Relaxed surfaces of Cd3Mg (Pm-3m)

Miller indices refer to the conventional cell with roughly a = 4.4 Å. A slab's termination, or an adsorbate's site, needn't be the most stable one. Unless it was free, the lattice is the bulk crystal's, which may come from another functional.

A (111) slab (18 Cd and 6 Mg atoms), relaxed in r2SCAN:
24
Lattice="6.2153 0 0 3.1076 5.3826 0 0 0 27.0669" pbc="T T F"
Cd 1.545 0.892 7.051
Cd 4.67 0.892 7.051
Cd 3.108 3.598 7.051
Mg 6.215 3.588 7.163
Mg 3.108 1.794 9.737
Cd 6.215 1.794 9.723
Cd 4.661 4.486 9.723
Cd 7.77 4.486 9.723
Mg 0 0 12.278
Cd 4.662 2.692 12.286
Cd 7.769 2.692 12.286
Cd 6.215 5.382 12.286
Cd 1.553 0.897 14.781
Cd 4.662 0.897 14.781
Cd 3.108 3.589 14.781
Mg 6.215 3.588 14.789
Mg 3.108 1.794 17.33
Cd 6.215 1.795 17.344
Cd 4.662 4.485 17.344
Cd 7.769 4.485 17.344
Mg 0 0 19.904
Cd 4.67 2.696 20.016
Cd 7.76 2.696 20.016
Cd 6.215 5.373 20.016

A (221) slab (42 Cd and 14 Mg atoms), relaxed in r2SCAN:
56
Lattice="6.2153 0 0 0 18.6459 0 0 0 24.6347" pbc="T T F"
Cd 1.569 1.153 7.283
Cd 4.646 1.153 7.283
Cd 3.108 8.043 7.794
Mg 0 8.075 7.839
Cd 0 17.329 7.85
Mg 3.108 17.354 8.008
Cd 1.546 5.561 8.499
Cd 4.669 5.561 8.499
Cd 1.553 14.86 8.623
Cd 4.663 14.86 8.623
Cd 0 3.015 9.039
Mg 3.108 2.967 9.24
Cd 3.108 12.408 9.284
Mg 0 12.415 9.39
Cd 1.565 9.833 9.777
Cd 4.65 9.833 9.777
Cd 1.546 0.391 10.261
Cd 4.67 0.391 10.261
Mg 3.108 7.245 10.783
Cd 0 7.265 10.794
Mg 0 16.48 10.947
Cd 3.108 16.458 10.937
Cd 1.544 4.625 11.436
Cd 4.671 4.625 11.436
Cd 1.552 13.925 11.717
Cd 4.664 13.925 11.717
Mg 0 2.072 12.317
Cd 3.108 2.072 12.317
Cd 0 11.395 12.317
Mg 3.108 11.395 12.317
Cd 1.552 8.865 12.918
Cd 4.664 8.865 12.918
Cd 1.544 18.164 13.199
Cd 4.671 18.164 13.199
Mg 0 6.309 13.688
Cd 3.108 6.332 13.698
Cd 0 15.524 13.84
Mg 3.108 15.545 13.852
Cd 1.546 3.753 14.374
Cd 4.67 3.753 14.374
Cd 1.565 12.956 14.857
Cd 4.65 12.956 14.857
Mg 0 10.374 15.245
Mg 3.108 1.176 15.395
Cd 3.108 10.381 15.351
Cd 0 1.129 15.596
Cd 1.553 7.93 16.012
Cd 4.663 7.93 16.012
Cd 1.546 17.228 16.136
Cd 4.669 17.228 16.136
Mg 3.108 5.435 16.627
Cd 0 5.461 16.785
Mg 0 14.714 16.796
Cd 3.108 14.746 16.84
Cd 1.569 2.99 17.352
Cd 4.646 2.99 17.352

A (110) slab (30 Cd and 10 Mg atoms), relaxed in r2SCAN:
40
Lattice="6.2153 0 0 0 8.7897 0 0 0 29.9182" pbc="T T F"
Cd 1.527 6.592 7.381
Cd 4.688 6.592 7.381
Cd 3.108 4.424 8.658
Cd 3.108 8.76 8.658
Mg 0 4.417 8.759
Mg 0 8.767 8.759
Cd 1.573 2.197 10.091
Cd 4.642 2.197 10.091
Cd 1.557 6.592 10.475
Cd 4.659 6.592 10.475
Cd 0 0.056 11.873
Mg 3.108 0.076 11.856
Cd 0 4.339 11.873
Mg 3.108 4.319 11.856
Cd 1.549 2.197 13.372
Cd 4.666 2.197 13.372
Cd 1.562 6.592 13.457
Cd 4.653 6.592 13.457
Mg 0 0 14.959
Cd 3.108 0 14.959
Mg 0 4.395 14.959
Cd 3.108 4.395 14.959
Cd 1.562 2.197 16.462
Cd 4.653 2.197 16.462
Cd 1.549 6.592 16.546
Cd 4.666 6.592 16.546
Cd 0 4.451 18.045
Cd 0 8.734 18.045
Mg 3.108 4.47 18.063
Mg 3.108 8.714 18.063
Cd 1.557 2.197 19.443
Cd 4.659 2.197 19.443
Cd 1.573 6.592 19.827
Cd 4.642 6.592 19.827
Mg 0 0.023 21.159
Mg 0 4.372 21.159
Cd 3.108 0.029 21.261
Cd 3.108 4.366 21.261
Cd 1.527 2.197 22.537
Cd 4.688 2.197 22.537

A (211) slab (42 Cd and 14 Mg atoms), relaxed in r2SCAN:
56
Lattice="6.2153 0 0 0 15.2243 0 0 0 26.9394" pbc="T T F"
Cd 1.56 0.771 7.428
Cd 4.655 0.771 7.428
Cd 3.108 3.22 7.939
Mg 0 3.187 8.09
Mg 0 10.796 8.43
Cd 3.108 10.854 8.357
Cd 1.54 13.291 8.686
Cd 4.676 13.291 8.686
Cd 1.58 5.559 8.842
Cd 4.635 5.559 8.842
Cd 0 7.864 9.753
Mg 3.108 7.929 9.76
Cd 0 0.316 10.051
Mg 3.108 0.257 10.074
Cd 1.571 2.775 10.749
Cd 4.644 2.775 10.749
Cd 1.545 10.217 10.888
Cd 4.67 10.217 10.888
Cd 3.108 12.749 11.548
Mg 0 12.78 11.517
Mg 0 5.21 11.608
Cd 3.108 5.225 11.63
Cd 1.552 7.65 12.61
Cd 4.663 7.65 12.61
Cd 1.556 0.006 12.66
Cd 4.659 0.006 12.66
Cd 0 2.537 13.47
Mg 3.108 2.537 13.47
Cd 0 10.15 13.47
Mg 3.108 10.15 13.47
Cd 1.556 5.069 14.279
Cd 4.659 5.069 14.279
Cd 1.552 12.649 14.329
Cd 4.663 12.649 14.329
Mg 0 15.089 15.332
Cd 3.108 15.074 15.309
Mg 0 7.519 15.423
Cd 3.108 7.55 15.392
Cd 1.545 10.082 16.052
Cd 4.67 10.082 16.052
Cd 1.571 2.3 16.191
Cd 4.644 2.3 16.191
Cd 0 4.759 16.888
Mg 3.108 4.818 16.865
Cd 0 12.435 17.186
Mg 3.108 12.37 17.18
Cd 1.58 14.74 18.097
Cd 4.635 14.74 18.097
Cd 1.54 7.008 18.254
Cd 4.676 7.008 18.254
Mg 0 9.503 18.51
Cd 3.108 9.445 18.582
Mg 0 1.888 18.85
Cd 3.108 1.855 19.001
Cd 1.56 4.304 19.511
Cd 4.655 4.304 19.511
